Relaxed surfaces of Ca6MoO8 (Fm-3m)

Miller indices refer to the conventional cell with roughly a = 9.6 Å. A slab's termination, or an adsorbate's site, needn't be the most stable one. Unless it was free, the lattice is the bulk crystal's, which may come from another functional.

A (100) slab with NH3 added as an adsorbate (Ca12H3Mo2NO16), relaxed in r2SCAN+U with the first 8 atoms held:
34
Lattice="6.6819 0 0 0 6.6819 0 0 0 22.4012" pbc="T T F"
O -0.001 0 6.255
Ca 1.635 1.636 6.51
Ca 5.047 1.635 6.511
Ca 1.634 5.047 6.51
Ca 5.046 5.047 6.511
O 3.341 0 6.555
O 0 3.341 6.555
O 3.341 3.341 6.64
O 1.896 1.896 8.837
O 4.784 1.897 8.836
Mo 3.341 3.341 8.82
O 1.897 4.785 8.836
O 4.786 4.786 8.836
Ca 3.341 0 8.853
Ca 0.001 3.34 8.854
O 3.341 3.341 10.952
Ca 1.679 1.679 11.237
Ca 5.007 1.676 11.222
Ca 1.675 5.008 11.223
Ca 5.006 5.005 11.228
O 3.341 0.001 11.265
O 0.001 3.341 11.265
O 0 0.001 11.427
Mo 0.003 0.004 13.516
O 1.442 1.442 13.577
O 5.249 1.436 13.554
Ca 6.673 3.349 13.604
O 1.437 5.248 13.557
O 5.248 5.247 13.555
Ca 3.351 6.674 13.603
N 0.107 0.079 15.818
H 0.799 0.802 15.987
H 0.441 5.888 16.209
H 5.918 0.338 16.264

A (100) slab with NH3 added as an adsorbate (Ca12H3Mo2NO16), relaxed in r2SCAN+U with the first 8 atoms held:
34
Lattice="6.6819 0 0 0 6.6819 0 0 0 22.4012" pbc="T T F"
O -0.001 0 6.255
Ca 1.635 1.636 6.51
Ca 5.047 1.635 6.511
Ca 1.634 5.047 6.51
Ca 5.046 5.047 6.511
O 3.341 0 6.555
O 0 3.341 6.555
O 3.341 3.341 6.64
O 1.897 1.897 8.837
O 4.785 1.897 8.833
Mo 3.342 3.341 8.815
O 1.899 4.783 8.839
O 4.786 4.787 8.834
Ca 0.003 3.343 8.855
Ca 3.336 6.681 8.858
O 3.348 3.339 10.951
Ca 1.69 1.698 11.245
Ca 5.006 1.687 11.213
Ca 1.69 4.983 11.241
Ca 5.002 4.99 11.229
O 3.346 0.001 11.266
O 6.681 3.341 11.26
O 0.012 6.678 11.417
Mo 0.009 0.003 13.439
O 5.257 1.417 13.525
O 5.258 5.267 13.542
Ca 3.359 0.011 13.627
O 1.439 1.42 13.556
O 1.453 5.274 13.551
Ca 6.608 3.331 13.723
H 1.653 4.305 15.377
H 1.815 2.704 15.684
N 1.233 3.515 15.875
H 1.24 3.699 16.868

A (100) slab with NH3 added as an adsorbate (Ca12H3Mo2NO16), relaxed in r2SCAN+U with the first 8 atoms held:
34
Lattice="6.6819 0 0 0 6.6819 0 0 0 22.4012" pbc="T T F"
Ca 3.343 0 6.255
Ca 6.681 3.341 6.255
Mo 0 0 6.431
O 1.427 1.426 6.358
O 5.257 1.425 6.359
O 1.426 5.256 6.357
O 5.256 5.256 6.359
O 0 0 8.442
O 3.34 0 8.627
O 0.001 3.342 8.628
Ca 1.689 1.689 8.655
Ca 4.997 1.685 8.669
Ca 1.688 4.995 8.663
Ca 4.993 4.994 8.656
O 3.341 3.341 8.952
Ca 0.008 3.354 11.036
Ca 3.328 6.675 11.036
O 1.893 1.893 11.053
O 4.787 1.895 11.063
Mo 3.342 3.34 11.082
O 1.905 4.778 11.069
O 4.79 4.789 11.054
O 3.344 0.006 13.317
O 3.352 3.33 13.275
O 6.676 3.338 13.318
Ca 1.63 1.628 13.351
Ca 5.035 1.646 13.404
Ca 5.054 5.052 13.351
Ca 1.679 5.004 13.503
O 6.666 0.016 13.765
H 0.591 6.084 15.477
N 1.215 5.451 16.016
H 0.639 4.864 16.607
H 1.792 6.015 16.627

A (100) slab with NH3 added as an adsorbate (Ca12H3Mo2NO16), relaxed in r2SCAN+U with the first 8 atoms held:
34
Lattice="6.6819 0 0 0 6.6819 0 0 0 22.4012" pbc="T T F"
O -0.001 0 6.255
Ca 1.635 1.636 6.51
Ca 5.047 1.635 6.511
Ca 1.634 5.047 6.51
Ca 5.046 5.047 6.511
O 3.341 0 6.555
O 0 3.341 6.555
O 3.341 3.341 6.64
O 1.895 1.895 8.85
O 4.784 1.9 8.83
Mo 3.342 3.342 8.819
O 1.9 4.785 8.83
O 4.788 4.789 8.827
Ca 3.338 0.004 8.853
Ca 0.003 3.339 8.854
O 3.345 3.345 10.948
Ca 1.688 1.688 11.232
Ca 5.024 1.671 11.222
Ca 1.67 5.024 11.223
Ca 5.018 5.018 11.189
O 3.345 0.009 11.291
O 0.009 3.345 11.29
O 0.005 0.006 11.392
O 5.294 1.445 13.521
O 5.244 5.246 13.526
O 1.445 5.295 13.523
O 1.543 1.538 13.63
Mo 6.638 6.639 13.556
Ca 6.611 3.403 13.663
Ca 3.403 6.611 13.663
H 1.433 1.423 14.61
N 0.32 0.316 15.645
H 6.253 0.709 16.207
H 0.706 6.23 16.186

A (100) slab with NH3 added as an adsorbate (Ca12H3Mo2NO16, net moment 2 μB), relaxed in r2SCAN+U with the first 8 atoms held:
34
Lattice="6.6819 0 0 0 6.6819 0 0 0 22.4012" pbc="T T F"
O -0.001 0 6.255
Ca 1.635 1.636 6.51
Ca 5.047 1.635 6.511
Ca 1.634 5.047 6.51
Ca 5.046 5.047 6.511
O 3.341 0 6.555
O 0 3.341 6.555
O 3.341 3.341 6.64
O 1.897 1.897 8.838
O 4.787 1.894 8.84
Mo 3.339 3.339 8.819
O 1.894 4.787 8.84
O 4.782 4.782 8.829
Ca 3.339 0.001 8.855
Ca 0.001 3.339 8.855
O 3.339 3.339 10.948
Ca 5.002 1.682 11.186
Ca 1.682 5.002 11.187
O 3.34 0.004 11.285
Ca 1.672 1.671 11.293
O 0.004 3.34 11.285
Ca 5.011 5.011 11.257
O 6.675 6.675 11.385
Mo 0.02 0.02 13.482
O 5.171 5.172 13.525
O 5.347 1.363 13.583
O 1.523 1.523 13.604
Ca 6.667 3.37 13.619
O 1.363 5.347 13.585
Ca 3.371 6.668 13.619
N 0.227 0.215 15.777
H 0.94 0.949 15.791
H 0.589 6.072 16.24
H 6.089 0.532 16.28

A (100) slab with NH3 added as an adsorbate (Ca12H3Mo2NO16), relaxed in r2SCAN+U with the first 8 atoms held:
34
Lattice="6.6819 0 0 0 6.6819 0 0 0 22.4012" pbc="T T F"
O -0.001 0 6.255
Ca 1.635 1.636 6.51
Ca 5.047 1.635 6.511
Ca 1.634 5.047 6.51
Ca 5.046 5.047 6.511
O 3.341 0 6.555
O 0 3.341 6.555
O 3.341 3.341 6.64
O 1.897 1.897 8.838
O 4.785 1.897 8.836
Mo 3.341 3.341 8.819
O 1.897 4.786 8.836
O 4.786 4.786 8.834
Ca 3.34 0.001 8.853
Ca 0.001 3.34 8.853
O 3.342 3.342 10.95
Ca 1.68 1.681 11.235
Ca 5.006 1.679 11.228
Ca 1.679 5.006 11.228
Ca 5.007 5.007 11.222
O 3.341 0.002 11.268
O 0.002 3.342 11.267
O 0.001 0.002 11.426
Mo 0.003 0.003 13.512
O 5.251 5.25 13.547
O 1.438 1.438 13.577
O 5.251 1.436 13.559
Ca 6.673 3.352 13.605
O 1.436 5.25 13.559
Ca 3.352 6.673 13.606
N 0.137 0.127 15.814
H 0.85 0.846 15.897
H 5.975 0.443 16.276
H 0.469 5.96 16.253
